Relaxed point defects in Ta2NbC2 (C2/c)

Each is one defect in a periodic cell, named by the atoms that it adds and removes. Nearby atoms may have rearranged, and its site needn't be the most stable one. Unless it was free, the lattice is the bulk crystal's, which may come from another functional.

One interstitial H atom (C16HNb8Ta16), relaxed in r2SCAN with the lattice free:
41
Lattice="-4.6469 -4.6621 5.0948 -9.2945 0.001 10.1899 -10.902 -9.3245 -0.0055" pbc="T T T"
Ta -8.682 -7.007 1.258
C -7.813 -5.441 2.528
C -5.054 -3.898 2.529
Ta -12.366 -10.027 3.803
Nb -9.64 -8.614 3.802
Ta -9.64 -5.362 3.803
Nb -6.913 -3.955 3.803
Ta -4.205 -2.324 3.815
C -14.194 -10.096 5.073
C -11.498 -8.558 5.077
C -6.017 -5.441 5.079
C -8.772 -3.897 5.081
H -6.032 -2.334 5.079
Ta -10.605 -7.007 6.349
Ta -7.859 -2.344 6.343
Ta -16.051 -13.299 6.351
Nb -16.053 -10.039 6.351
Ta -13.325 -8.631 6.35
Nb -7.878 -5.385 6.356
C -15.153 -8.552 7.625
C -9.732 -5.433 7.626
C -6.979 -3.898 7.628
C -7.009 -0.771 7.63
Ta -17.007 -11.648 8.899
Nb -17.013 -8.611 8.899
Ta -14.284 -6.986 8.895
Ta -11.562 -5.356 8.896
Nb -8.832 -3.945 8.898
Ta -8.833 -0.705 8.898
C -16.115 -10.097 10.171
C -18.869 -8.559 10.168
C -13.391 -5.433 10.175
C -10.694 -3.89 10.175
Ta -20.7 -11.669 11.446
Nb -17.972 -10.041 11.446
Ta -15.247 -8.628 11.445
Nb -15.247 -5.381 11.444
Ta -12.525 -3.962 11.451
C -19.829 -10.104 12.723
C -17.078 -8.551 12.715
Ta -16.207 -6.986 13.992

One interstitial F atom (C28FNb14Ta28), relaxed in r2SCAN with the lattice free:
71
Lattice="0.0009 -9.3602 0.0009 -8.9958 0.0014 -5.1312 1.0985 4.681 -10.218" pbc="T T T"
Ta -5.665 -2.32 -14.057
C -7.501 -5.431 -12.797
C -4.752 -3.869 -12.786
C -4.783 -0.752 -12.785
C -7.471 0.812 -12.8
Ta -3.872 -5.332 -11.505
Nb -6.606 -3.942 -11.512
Nb -1.158 -3.937 -11.488
Ta -3.882 -2.3 -11.503
Ta -6.605 -0.659 -11.513
Ta -1.16 -0.665 -11.489
Nb -3.875 0.728 -11.505
Ta -6.589 2.38 -11.527
Ta -1.161 2.382 -11.499
C -5.691 -5.435 -10.24
C -3.003 -3.862 -10.22
C -2.972 -0.76 -10.221
C -5.723 0.814 -10.236
C -0.287 0.819 -10.233
C -0.255 3.921 -10.234
Nb -7.54 -5.368 -8.978
Nb -2.099 -5.365 -8.964
Ta -4.843 -3.952 -8.965
Ta -7.543 -2.321 -8.97
Ta -2.097 -2.323 -8.955
Nb -4.842 -0.69 -8.966
Ta -7.539 0.728 -8.975
Ta -2.098 0.724 -8.964
Ta -4.818 2.358 -8.951
Ta 0.624 2.359 -8.95
Ta 0.615 -3.97 -8.948
Nb 0.617 -0.67 -8.949
C -3.98 -5.448 -7.689
C -6.661 -3.876 -7.683
C -1.222 -3.87 -7.653
C -1.254 -0.756 -7.65
C -6.692 -0.744 -7.683
C -3.947 0.828 -7.69
Nb -3.107 -4.022 -6.458
Ta -0.103 -2.299 -6.547
Ta -3.106 -0.583 -6.456
Ta -8.534 -6.979 -6.416
Ta -3.06 -6.978 -6.391
Ta -0.336 -5.351 -6.387
Ta -5.813 -5.349 -6.391
Nb -8.51 -3.931 -6.401
Ta -5.809 -2.3 -6.397
Ta -8.51 -0.668 -6.401
Nb -5.813 0.747 -6.388
Nb -0.339 0.748 -6.388
C -7.661 -8.547 -5.126
C -7.629 -5.435 -5.13
C -2.162 -5.42 -5.117
C -4.903 -3.871 -5.134
C 0.509 -3.865 -5.101
F -2.178 -2.311 -5.118
C -4.866 -0.757 -5.135
C 0.547 -0.751 -5.101
C -2.195 0.798 -5.119
Ta -6.747 -3.962 -3.854
Nb -6.746 -0.678 -3.855
Ta -4.02 -8.631 -3.847
Ta -1.295 -7.004 -3.843
Nb -4.018 -5.37 -3.848
Ta -1.25 -4.039 -3.779
Nb -1.249 -0.6 -3.778
Ta -4.253 -2.323 -3.688
C -3.103 -3.867 -2.585
C -3.134 -0.752 -2.582
C -0.409 -5.45 -2.546
C -0.377 0.826 -2.546

One interstitial B atom (BC28Nb14Ta28), relaxed in r2SCAN with the lattice free:
71
Lattice="0 -9.3423 -0.0031 -8.9938 -0.0017 -5.1182 1.113 4.6678 -10.2151" pbc="T T T"
Ta -5.642 0.704 -14.055
Nb -5.642 3.971 -14.053
Ta -5.643 -2.336 -14.04
C -7.499 -5.432 -12.781
C -4.739 -3.89 -12.778
C -4.769 -0.76 -12.776
C -7.468 0.78 -12.779
Nb -6.596 -3.951 -11.502
Nb -1.138 -3.941 -11.494
Ta -3.868 -2.313 -11.51
Ta -6.595 -0.684 -11.501
Ta -1.137 -0.688 -11.495
Nb -3.86 0.715 -11.495
Ta -6.595 2.356 -11.515
Ta -1.138 2.358 -11.468
Ta -3.859 3.994 -11.492
C -5.7 -5.432 -10.231
C -3.004 -3.886 -10.224
C -8.422 -0.758 -10.227
C -2.972 -0.763 -10.224
C -5.731 0.78 -10.228
C -0.272 0.785 -10.213
C -0.24 3.908 -10.213
Ta -2.106 -2.336 -8.969
Ta -4.846 2.334 -8.972
Nb -7.559 -5.378 -8.945
Nb -2.106 -5.379 -8.946
Ta -4.826 -3.971 -8.94
Ta 0.616 -3.972 -8.945
Ta -7.543 -2.336 -8.939
Nb -4.825 -0.7 -8.936
Nb 0.616 -0.693 -8.942
Ta -7.558 0.71 -8.944
Ta -2.107 0.71 -8.942
Ta 0.624 2.335 -8.927
C -3.982 -5.462 -7.692
C -6.659 -3.887 -7.671
C -1.203 -3.893 -7.67
C -6.691 -0.76 -7.669
C -1.235 -0.757 -7.667
C -3.947 0.808 -7.692
Ta -8.505 -6.981 -6.368
Ta -3.075 -6.986 -6.402
Ta -5.792 -5.358 -6.396
Ta -0.323 -5.368 -6.394
Nb -3.059 -3.961 -6.393
Nb -8.525 -3.947 -6.404
Ta -5.807 -2.311 -6.401
Ta -0.382 -2.314 -6.356
Ta -8.525 -0.676 -6.4
Ta -3.061 -0.674 -6.382
Nb -5.792 0.73 -6.395
Nb -0.324 0.736 -6.392
C -7.65 -8.558 -5.112
C -7.62 -5.428 -5.112
C -2.163 -5.446 -5.114
C -4.929 -3.89 -5.113
C 0.544 -3.893 -5.11
B -2.178 -2.323 -5.111
C -4.901 -0.753 -5.112
C -2.194 0.8 -5.108
Ta -3.975 -2.332 -3.866
Ta -4.033 -8.621 -3.831
Ta -1.282 -7.002 -3.823
Nb -4.033 -5.382 -3.83
Ta -1.296 -3.972 -3.839
Nb -1.298 -0.684 -3.829
C -3.122 -3.889 -2.555
C -3.154 -0.753 -2.551
C -0.41 -5.454 -2.53
C -0.375 0.816 -2.53

One interstitial S atom (C28Nb14STa28), relaxed in r2SCAN with the lattice free:
71
Lattice="0.0019 -9.4051 -0.001 -9.0084 0.0012 -5.1402 1.0972 4.7012 -10.2306" pbc="T T T"
C -7.506 -5.533 -12.781
C -4.777 -3.93 -12.819
C -4.811 -0.779 -12.819
C -7.472 0.829 -12.781
Nb -6.634 -3.994 -11.54
Ta -3.944 -2.343 -11.54
Ta -6.634 -0.69 -11.539
Nb -3.922 0.71 -11.53
Ta -6.63 2.361 -11.517
Ta -3.924 4.005 -11.531
C -5.736 -5.49 -10.255
C -3.035 -3.932 -10.262
C -3.004 -0.778 -10.26
C -5.769 0.782 -10.252
S -0.29 -2.355 -10.249
C -0.308 0.81 -10.248
C -0.273 3.884 -10.249
Nb -7.593 -5.404 -8.994
Nb -2.143 -5.438 -8.966
Ta -4.864 -4.017 -8.979
Ta -7.591 -2.365 -8.993
Nb -4.864 -0.71 -8.979
Ta -7.597 0.679 -8.994
Ta -2.147 0.71 -8.964
Ta -4.873 2.338 -8.966
Ta 0.609 2.335 -8.953
Ta 0.631 -4.12 -8.93
Ta -2.31 -2.367 -8.853
Nb 0.628 -0.604 -8.922
C -3.998 -5.493 -7.695
C -6.687 -3.918 -7.713
C -1.223 -3.93 -7.694
C -6.718 -0.789 -7.712
C -1.257 -0.775 -7.69
C -3.969 0.783 -7.695
Ta -8.375 -7.044 -6.555
Ta -3.094 -7.046 -6.415
Ta -5.821 -5.394 -6.429
Ta -0.363 -5.399 -6.399
Nb -8.542 -3.973 -6.442
Nb -3.091 -4.007 -6.413
Ta -5.814 -2.343 -6.441
Ta -0.366 -2.342 -6.384
Ta -8.539 -0.716 -6.443
Ta -3.09 -0.685 -6.413
Nb -5.823 0.705 -6.427
Nb -0.363 0.71 -6.397
C -4.949 -3.921 -5.153
C -4.918 -0.788 -5.155
C -7.681 -8.633 -5.148
C -7.649 -5.479 -5.146
C -2.185 -5.497 -5.133
C 0.509 -3.915 -5.135
C 0.541 -0.793 -5.135
C -2.219 0.786 -5.131
Ta -4.05 -8.72 -3.869
Ta -6.741 -7.068 -3.868
Ta -1.31 -7.07 -3.884
Nb -4.051 -5.417 -3.868
Ta -6.763 -4.01 -3.876
Ta -1.313 -4.013 -3.869
Ta -4.056 -2.367 -3.889
Nb -6.765 -0.716 -3.877
Nb -1.316 -0.717 -3.87
C -0.453 -5.482 -2.574
C -3.179 -3.877 -2.627
C -3.215 -0.835 -2.626
C -0.421 0.769 -2.577
Nb -2.305 -8.808 -1.346
Ta -2.308 -5.291 -1.338
Ta -2.287 -2.342 -1.314

One interstitial Co atom (C28CoNb14Ta28), relaxed in r2SCAN with the lattice free:
71
Lattice="0.0022 -9.3979 0.0006 -9.0006 0.0024 -5.1063 1.1312 -4.6987 -10.221" pbc="T T T"
C -4.715 -13.32 -12.8
C -4.749 -10.177 -12.797
C -7.432 -8.592 -12.778
C -7.464 -5.514 -12.77
Ta -3.874 -11.736 -11.512
Ta -6.588 -10.092 -11.531
Nb -3.865 -8.673 -11.526
Ta -6.564 -7.04 -11.494
Ta -3.863 -5.404 -11.524
Nb -6.588 -3.987 -11.53
Co -0.232 -11.75 -10.245
C -8.416 -10.18 -10.248
C -2.972 -10.165 -10.243
C -5.713 -8.621 -10.235
C -0.252 -8.588 -10.246
C -5.682 -5.481 -10.237
C -0.214 -5.514 -10.245
C -3.002 -3.93 -10.239
Nb -4.828 -10.097 -8.966
Nb 0.663 -10.065 -8.951
Ta -7.545 -8.721 -8.978
Ta -2.092 -8.694 -8.961
Ta -4.816 -7.06 -8.954
Ta 0.664 -7.064 -8.953
Nb -7.545 -5.395 -8.979
Nb -2.091 -5.422 -8.962
Ta -4.83 -4.02 -8.967
Ta -7.554 -2.362 -8.964
Ta -2.143 -11.76 -8.927
Ta 0.673 -4.063 -8.946
C -6.678 -10.185 -7.692
C -1.226 -10.169 -7.673
C -3.918 -8.614 -7.684
C -3.95 -5.486 -7.684
C -6.648 -3.915 -7.693
C -1.194 -3.934 -7.674
Ta -0.33 -11.739 -6.399
Ta -3.051 -10.077 -6.398
Nb -5.768 -8.701 -6.411
Nb -0.315 -8.673 -6.401
Ta -8.453 -7.038 -6.449
Ta -3.043 -7.039 -6.412
Ta -5.768 -5.381 -6.41
Ta -0.315 -5.409 -6.403
Nb -8.507 -3.978 -6.415
Nb -3.053 -4.005 -6.398
Ta -5.782 -2.34 -6.423
Ta -8.506 -0.706 -6.416
C -4.883 -10.177 -5.141
C -7.623 -8.633 -5.134
C -2.18 -8.619 -5.129
C -7.596 -5.471 -5.138
C -2.149 -5.482 -5.131
C -4.916 -3.92 -5.14
C 0.552 -3.921 -5.14
Nb -1.281 -10.128 -3.869
Ta -6.721 -7.062 -3.864
Ta -1.265 -7.062 -3.871
Ta -6.734 -3.996 -3.853
Ta -1.282 -3.994 -3.867
Ta -4.034 -2.36 -3.883
Nb -6.733 -0.728 -3.851
Ta -4.007 -8.706 -3.846
Nb -4.01 -5.413 -3.846
C -0.369 -8.632 -2.597
C -0.404 -5.469 -2.597
C -3.133 -3.887 -2.607
C -3.165 -0.808 -2.599
Nb -2.258 -8.736 -1.319
Ta -2.27 -5.34 -1.324
Ta -2.261 -2.339 -1.317

One interstitial O atom (C28Nb14OTa28), relaxed in r2SCAN with the lattice free:
71
Lattice="0.0009 -9.3323 -0.0026 -8.9831 -0.0006 -5.1158 1.1078 4.6632 -10.2045" pbc="T T T"
C -7.489 -5.457 -12.774
C -4.742 -3.903 -12.778
C -4.773 -0.776 -12.775
C -7.455 0.787 -12.77
Nb -6.602 -3.954 -11.507
Ta -3.895 -2.328 -11.497
Ta -6.601 -0.7 -11.504
Nb -3.882 0.708 -11.49
Ta -6.61 2.341 -11.508
Ta -3.886 3.964 -11.49
C -5.709 -5.444 -10.226
C -2.996 -3.899 -10.231
O -0.266 -2.339 -10.219
C -2.963 -0.78 -10.23
C -5.74 0.77 -10.221
C -0.281 0.76 -10.216
C -0.252 3.894 -10.219
Nb -7.562 -5.379 -8.953
Ta -4.827 -3.974 -8.951
Ta -7.554 -2.349 -8.954
Nb -4.826 -0.719 -8.951
Ta -7.564 0.687 -8.951
Nb -2.109 -5.395 -8.948
Ta 0.63 -3.999 -8.927
Ta -2.182 -2.349 -8.893
Nb 0.636 -0.69 -8.913
Ta -2.111 0.703 -8.945
Ta -4.842 2.318 -8.944
Ta 0.62 2.318 -8.938
C -3.967 -5.445 -7.671
C -6.656 -3.897 -7.677
C -1.197 -3.895 -7.68
C -6.686 -0.778 -7.676
C -1.229 -0.775 -7.674
C -3.938 0.769 -7.67
Ta -8.441 -6.993 -6.455
Ta -3.069 -6.993 -6.394
Ta -5.796 -5.368 -6.397
Ta -0.345 -5.363 -6.389
Nb -3.061 -3.962 -6.396
Nb -8.514 -3.946 -6.4
Ta -5.782 -2.327 -6.402
Ta -0.348 -2.325 -6.376
Ta -8.513 -0.712 -6.401
Ta -3.06 -0.696 -6.395
Nb -5.798 0.71 -6.395
Nb -0.345 0.709 -6.386
C -7.66 -8.562 -5.119
C -7.627 -5.443 -5.117
C -2.165 -5.45 -5.116
C -4.914 -3.898 -5.123
C 0.525 -3.891 -5.117
C -4.884 -0.78 -5.125
C 0.556 -0.782 -5.117
C -2.197 0.773 -5.113
Ta -6.728 -7.013 -3.852
Ta -1.292 -7.016 -3.857
Ta -6.738 -3.973 -3.856
Nb -6.742 -0.717 -3.856
Ta -4.022 -8.642 -3.845
Nb -4.021 -5.388 -3.841
Ta -1.295 -3.978 -3.844
Ta -4.014 -2.35 -3.838
Nb -1.296 -0.718 -3.844
C -0.443 -5.446 -2.553
C -3.134 -3.884 -2.575
C -3.168 -0.796 -2.576
C -0.412 0.767 -2.556
Nb -2.276 -8.651 -1.32
Ta -2.27 -5.342 -1.306
Ta -2.261 -2.326 -1.293
